Relaxed structures: Cu2Sb with Zn on 2 of 8 Sb sites

The cell and atoms relaxed within their starting symmetry. The learned potential PET-MAD chose the sites of any additives.

The crystal (Cu8Sb3Zn), relaxed in r2SCAN:
{"group": "Amm2", "cell": {"a": 3.893, "b": 7.711, "c": 12.296}, "sites": [["Cu", "2a", 0, 0, 0.0067], ["Cu", "2a", 0, 0, 0.4966], ["Cu", "2b", 0.5, 0, 0.365], ["Cu", "2b", 0.5, 0, 0.865], ["Cu", "4d", 0, 0.2294, 0.6363], ["Cu", "4e", 0.5, 0.2447, 0.5027], ["Sb", "2b", 0.5, 0, 0.1516], ["Sb", "4d", 0, 0.2402, 0.8471], ["Zn", "2b", 0.5, 0, 0.6431]]}
